Relaxed point defects in MgTa2O6 (P42/mnm)

Each is one defect in a periodic cell, named by the atoms that it adds and removes. Nearby atoms may have rearranged, and its site needn't be the most stable one. Unless it was free, the lattice is the bulk crystal's, which may come from another functional.

One Mg vacancy (Mg9O60Ta20), loosely relaxed in r2SCAN:
89
Lattice="0 4.7241 9.1912 9.4482 -4.7241 0 4.7241 9.4482 0" pbc="T T T"
O 3.299 -1.47 0.036
Mg 9.467 -0.005 0.02
O 6.225 6.168 0.009
O 10.956 6.2 0.01
O 0.654 1.473 0.714
O 8.878 -3.576 1.459
Ta 7.075 -2.217 1.528
Ta 7.092 2.336 1.54
Ta 11.836 2.365 1.453
O 5.685 -0.916 1.587
O 3.677 0.924 1.617
O 8.474 0.964 1.603
O 5.618 3.731 1.58
O 10.4 3.741 1.553
O 3.759 5.647 1.597
O 8.57 5.668 1.61
Ta 7.12 7.004 1.572
O 10.438 -0.839 1.666
Ta 2.218 2.355 1.666
O 5.798 8.404 1.782
O 12.744 3.397 2.914
O 11.018 6.048 2.889
O 8.049 -1.381 2.989
O 6.106 1.412 2.974
O 10.847 1.461 2.97
O 3.262 3.299 3.029
O 8.043 3.333 2.968
Ta 4.712 4.685 3.045
Ta 9.513 4.67 3.036
O 6.172 6.038 2.995
O 8.111 7.981 3.01
Ta 4.811 9.361 3.04
Ta 4.655 0.033 3.072
Ta 9.465 0.075 3.133
O 1.415 1.407 3.174
Mg 11.811 2.354 4.48
O 3.818 0.902 4.6
O 8.541 0.926 4.622
Mg 7.09 2.36 4.598
O 5.601 3.801 4.586
O 10.352 3.809 4.591
O 0.9 3.866 4.606
O 3.834 5.628 4.572
O 8.611 5.64 4.55
O 13.308 5.612 4.607
Mg 7.116 7.062 4.601
Mg 11.83 7.067 4.571
O 5.645 8.517 4.607
O 10.346 8.553 4.588
Mg 2.364 2.415 4.66
O 3.331 8.049 6.048
Ta 4.745 4.718 6.132
Ta 9.409 4.747 6.131
Ta 9.474 9.445 6.139
Ta 4.809 9.562 6.112
Ta 9.43 -0.024 6.247
O 6.093 1.441 6.195
O 10.863 1.416 6.181
O 3.368 3.298 6.209
O 7.994 3.382 6.182
O 6.147 6.121 6.192
O 10.862 6.112 6.176
O 12.781 8 6.184
O 8.028 8.056 6.21
O 6.19 10.848 6.219
Ta 2.439 7.193 7.392
O 8.446 1.031 7.465
O 1.041 3.73 7.49
O 10.392 3.746 7.559
O 5.66 3.801 7.598
O 3.719 5.677 7.561
O 8.502 5.699 7.582
Ta 7.08 7.106 7.648
Ta 11.813 7.073 7.63
O 5.608 8.448 7.58
O 10.416 8.486 7.571
O 3.748 10.32 7.588
O 8.516 10.395 7.587
Ta 7.081 2.367 7.65
Ta 7.156 11.859 7.71
O 12.697 7.912 9.144
O 7.985 3.315 9.166
Mg 4.687 4.786 9.187
O 6.178 6.193 9.183
O 10.889 6.161 9.162
O 3.019 7.736 9.176
O 7.96 8.006 9.182
Mg 4.726 9.422 9.185
Mg 9.475 9.453 9.181

One Mg vacancy (Mg9O60Ta20, charge +2), loosely relaxed in r2SCAN:
89
Lattice="0 4.7241 9.1912 9.4482 -4.7241 0 4.7241 9.4482 0" pbc="T T T"
O 8.01 -1.54 0.027
Mg 9.465 0.009 0
O 6.181 1.461 0.004
O 1.469 1.567 0.009
O 7.987 3.241 0.005
O 3.303 3.296 0.006
Mg 4.748 4.743 0.033
Mg 9.434 4.702 0.013
O 6.229 6.166 0.002
O 10.877 6.201 0.037
Ta 6.873 -2.162 1.52
Ta 2.332 2.424 1.514
Ta 7.071 2.37 1.537
Ta 7.088 7.096 1.536
O 10.44 -0.864 1.606
O 5.612 -0.849 1.55
O 3.722 0.982 1.625
O 8.502 0.952 1.601
Ta 11.793 2.358 1.617
O 10.379 3.748 1.594
O 5.684 3.776 1.606
O 3.808 5.747 1.632
O 8.531 5.684 1.633
O 5.743 8.465 1.698
O 8.108 -1.499 2.902
O 1.309 1.448 2.946
O 12.775 3.485 2.885
O 10.97 6.08 2.906
O 6.122 1.405 2.977
O 10.879 1.453 3.017
O 3.323 3.337 3.003
O 8.052 3.298 2.999
Ta 4.748 4.714 3.05
Ta 9.442 4.694 3.038
O 6.175 6.099 2.997
O 8.095 8.031 2.998
Ta 9.408 0.022 3.053
Ta 4.617 0.099 3.114
Ta 4.942 9.304 3.2
Mg 11.867 7.042 4.527
O 8.535 0.85 4.582
O 3.793 0.921 4.628
Mg 7.092 2.323 4.6
Mg 2.353 2.393 4.605
Mg 11.815 2.41 4.647
O 0.923 3.838 4.59
O 5.635 3.838 4.606
O 10.367 3.826 4.602
O 8.58 5.587 4.606
O 13.349 5.573 4.606
O 3.823 5.66 4.598
Mg 7.157 7.001 4.601
O 5.714 8.469 4.646
O 10.352 8.573 4.566
Ta 9.551 -0.065 6.149
Ta 9.443 4.661 6.144
Ta 4.68 4.753 6.097
O 10.876 6.125 6.139
Ta 9.462 9.382 6.149
O 6.166 1.378 6.228
O 10.769 1.464 6.237
O 3.385 3.288 6.203
O 6.15 6.097 6.223
O 8.062 8.011 6.198
O 12.768 8.025 6.168
O 3.33 8.06 6.213
Ta 4.7 9.488 6.234
O 6.177 10.805 6.191
O 8.108 3.194 6.272
O 1.038 3.689 7.422
Ta 11.767 7.069 7.519
O 5.669 3.796 7.628
O 10.449 3.839 7.606
O 3.738 5.687 7.56
O 8.519 5.661 7.578
Ta 7.083 7.066 7.649
O 5.697 8.484 7.592
O 10.385 8.468 7.59
O 3.803 10.44 7.635
O 8.538 10.372 7.578
Ta 6.955 2.42 7.664
Ta 2.352 7.098 7.696
Ta 7.136 11.766 7.654
O 8.355 0.705 7.792
O 12.651 8.194 9.097
O 13.323 9.511 9.061
O 3.281 3.248 9.183
Mg 4.623 4.814 9.177
O 11.045 6.266 9.186

One Mg vacancy (Mg9O60Ta20, charge +4), loosely relaxed in r2SCAN:
89
Lattice="0 4.7241 9.1912 9.4482 -4.7241 0 4.7241 9.4482 0" pbc="T T T"
O 3.252 -1.456 0.004
O 7.989 -1.513 0.021
O 1.477 1.545 0.005
O 10.901 1.45 0.005
O 3.267 3.268 0.006
O 7.97 3.254 0.008
Mg 4.739 4.739 0.035
Mg 9.495 4.677 0.039
O 6.214 6.185 0.008
O 10.975 6.156 0.034
O 10.418 -0.898 1.511
O 8.455 0.94 1.536
Ta 7.032 2.396 1.537
Ta 11.841 2.388 1.536
Ta 6.871 -2.168 1.552
O 5.591 -0.864 1.562
O 3.726 0.973 1.627
Ta 2.367 2.396 1.551
O 10.378 3.721 1.615
O 5.642 3.771 1.604
O 8.535 5.693 1.616
Ta 7.083 7.098 1.556
O 3.767 5.683 1.65
O 5.728 8.463 1.699
Ta 9.467 0.04 2.84
O 8.108 -1.503 2.897
O 1.297 1.441 2.931
O 12.768 3.435 2.938
O 10.961 6.073 2.921
O 6.106 1.41 2.984
O 10.847 1.409 3.001
O 3.283 3.312 3.021
O 8.015 3.308 2.99
Ta 9.432 4.688 3.024
O 6.157 6.092 3.011
O 8.078 8.044 3.016
Ta 4.612 0.107 3.116
Ta 4.737 4.725 3.051
Ta 4.921 9.286 3.21
O 8.487 0.892 4.499
O 0.89 3.817 4.524
Mg 2.349 2.383 4.644
Mg 7.038 2.385 4.611
Mg 11.794 2.42 4.582
O 5.543 3.816 4.649
O 10.334 3.808 4.59
O 8.571 5.599 4.588
O 13.361 5.582 4.615
O 3.788 5.676 4.584
Mg 7.155 7.016 4.618
Mg 11.885 7.002 4.555
O 10.388 8.548 4.563
O 3.833 0.912 4.677
O 5.734 8.508 4.666
Ta 9.409 0.002 5.832
Ta 9.467 4.722 6.11
Ta 4.626 4.839 6.095
Ta 9.563 9.295 6.124
O 6.112 6.118 6.216
O 10.884 6.126 6.173
O 8.091 8.023 6.22
O 3.313 8.056 6.188
Ta 4.675 9.491 6.244
O 6.255 1.314 6.295
O 10.772 1.366 6.252
O 8.085 3.213 6.273
O 3.2 3.397 6.293
O 12.816 8.065 6.253
O 6.083 10.972 6.293
O 8.472 5.655 7.55
O 5.599 3.796 7.626
O 10.416 3.8 7.57
O 3.74 5.723 7.588
O 5.707 8.514 7.574
O 10.409 8.451 7.629
O 8.6 10.362 7.614
Ta 6.926 2.521 7.677
Ta 11.778 7.04 7.685
Ta 2.339 7.129 7.662
Ta 7.085 7.069 7.671
O 3.763 10.38 7.652
Ta 7.278 11.639 7.696
O 8.685 0.759 7.803
O 0.763 3.976 7.811
O 9.472 0.024 8.604
Mg 9.419 4.715 9.106
Mg 4.611 4.823 9.187
O 6.156 6.203 9.189
O 12.668 7.938 9.19

One Mg vacancy (Mg9O60Ta20, charge +1, atomic moments summing to 0.9 μB), loosely relaxed in r2SCAN:
89
Lattice="0 4.7241 9.1912 9.4482 -4.7241 0 4.7241 9.4482 0" pbc="T T T"
O 3.317 -1.448 0.022
Mg 9.454 -0.021 0.012
Mg 4.784 4.741 0.011
Mg 9.467 4.72 0.001
O 6.243 6.193 0.016
O 10.939 6.191 0.002
O 9.886 -3.166 0.667
O 8.854 -3.594 1.424
Ta 11.829 2.346 1.445
Ta 6.966 -2.199 1.508
Ta 7.101 2.337 1.53
Ta 7.168 7.061 1.548
O 5.634 -0.892 1.569
O 10.406 -0.937 1.628
O 3.68 0.929 1.621
O 8.471 0.95 1.605
O 5.63 3.742 1.592
O 10.405 3.73 1.566
O 3.775 5.641 1.596
O 8.564 5.675 1.612
O 5.811 8.444 1.741
Ta 2.341 2.408 1.755
O 8.053 -1.431 2.941
O 10.854 1.401 2.948
O 10.987 6.062 2.897
O 3.319 8.1 2.909
O 6.104 1.415 2.974
O 8.041 3.329 2.97
Ta 9.506 4.662 3.041
O 6.199 6.094 3.003
O 8.117 8.001 3.02
Ta 9.443 0.04 3.126
Ta 4.666 0.056 3.115
O 1.415 1.394 3.118
O 3.302 3.315 3.068
Ta 4.793 4.766 3.051
Ta 4.847 9.295 3.107
Mg 11.799 2.331 4.47
O 3.802 0.909 4.617
O 8.528 0.896 4.597
Mg 7.091 2.358 4.59
O 0.886 3.841 4.601
O 5.621 3.819 4.582
O 10.354 3.797 4.584
O 3.848 5.636 4.564
O 8.615 5.63 4.558
O 13.336 5.601 4.604
Mg 11.843 7.049 4.561
Mg 7.156 7.059 4.614
O 5.671 8.5 4.629
O 10.35 8.567 4.589
Mg 2.343 2.408 4.68
O 3.332 8.053 6.041
Ta 4.752 4.715 6.133
Ta 9.425 4.741 6.131
Ta 9.432 -0.035 6.243
O 6.091 1.444 6.191
O 10.858 1.41 6.165
O 3.365 3.298 6.202
O 7.996 3.372 6.177
O 6.152 6.123 6.193
O 10.874 6.104 6.175
O 12.783 7.988 6.187
O 8.038 8.054 6.216
Ta 9.471 9.458 6.163
Ta 4.787 9.574 6.162
O 6.182 10.854 6.23
Ta 2.439 7.187 7.378
O 8.444 1.022 7.459
O 1.042 3.748 7.506
O 3.718 5.678 7.546
Ta 7.09 2.378 7.64
O 10.382 3.727 7.558
O 5.655 3.802 7.595
O 8.506 5.691 7.578
Ta 7.085 7.096 7.645
Ta 11.799 7.084 7.636
O 5.617 8.456 7.587
O 10.413 8.486 7.581
O 3.752 10.32 7.612
O 8.516 10.398 7.596
Ta 7.156 11.87 7.704
O 12.694 7.906 9.146
O 7.942 3.32 9.17
Mg 4.679 4.822 9.176
O 10.887 6.147 9.162
O 6.177 6.2 9.183
O 2.969 7.685 9.182
O 7.967 7.999 9.184

One Mg vacancy (Mg9O60Ta20, charge +3, atomic moments summing to 0.9 μB), loosely relaxed in r2SCAN:
89
Lattice="0 4.7241 9.1912 9.4482 -4.7241 0 4.7241 9.4482 0" pbc="T T T"
O 7.993 -1.538 0.024
O 6.18 1.458 0.004
O 1.453 1.569 0.024
O 7.992 3.233 0.003
O 3.294 3.296 0.012
Mg 4.741 4.749 0.032
Mg 9.432 4.692 0.012
O 6.236 6.161 0.006
O 10.88 6.195 0.023
Ta 6.845 -2.167 1.509
O 5.594 -0.849 1.543
Ta 2.333 2.428 1.523
Ta 7.054 2.38 1.528
Ta 7.086 7.101 1.529
O 10.446 -0.843 1.605
O 3.723 0.992 1.638
O 8.511 0.952 1.585
O 5.683 3.778 1.598
O 10.417 3.75 1.581
O 3.809 5.747 1.628
O 8.535 5.68 1.631
Ta 11.763 2.3 1.707
O 5.731 8.464 1.685
O 8.096 -1.515 2.893
O 1.315 1.44 2.95
O 12.773 3.464 2.901
O 10.969 6.078 2.897
Ta 9.348 -0.003 3.019
O 6.132 1.399 2.973
O 3.327 3.341 3.005
O 8.061 3.285 2.989
Ta 9.441 4.686 3.025
O 6.174 6.103 2.997
O 8.087 8.039 3.003
Ta 4.618 0.096 3.122
O 10.867 1.434 3.078
Ta 4.765 4.712 3.051
Ta 4.946 9.294 3.203
Mg 11.875 7.031 4.501
O 8.542 0.819 4.58
O 3.817 0.923 4.646
Mg 7.09 2.302 4.595
Mg 2.38 2.373 4.604
O 0.943 3.807 4.57
O 5.622 3.846 4.611
O 10.353 3.816 4.602
O 8.579 5.579 4.593
O 13.353 5.564 4.605
O 3.815 5.676 4.588
Mg 7.165 7 4.6
O 10.358 8.571 4.566
Mg 11.807 2.424 4.687
O 5.72 8.467 4.652
Ta 9.602 -0.128 6.096
Ta 9.403 4.631 6.13
Ta 4.645 4.792 6.087
O 10.866 6.117 6.094
O 6.179 1.381 6.247
O 3.374 3.303 6.207
O 6.149 6.102 6.22
O 8.086 8.003 6.211
O 12.775 8.016 6.161
O 3.323 8.068 6.233
Ta 9.474 9.375 6.157
Ta 4.703 9.486 6.235
O 6.186 10.805 6.191
O 10.761 1.441 6.252
O 8.085 3.189 6.26
O 1.018 3.673 7.461
Ta 11.739 7.022 7.451
O 5.644 3.827 7.638
O 10.444 3.855 7.596
O 3.727 5.7 7.565
O 8.524 5.661 7.572
O 5.699 8.486 7.596
O 10.448 8.487 7.609
O 8.549 10.368 7.58
O 3.813 10.462 7.633
Ta 6.906 2.476 7.662
Ta 2.331 7.104 7.718
Ta 7.077 7.064 7.653
Ta 7.139 11.76 7.66
O 8.407 0.714 7.821
O 12.839 8.28 9.067
O 13.21 9.574 9.069
O 3.279 3.251 9.186
Mg 9.46 4.728 9.178
Mg 4.597 4.835 9.187
O 11.101 6.337 9.187
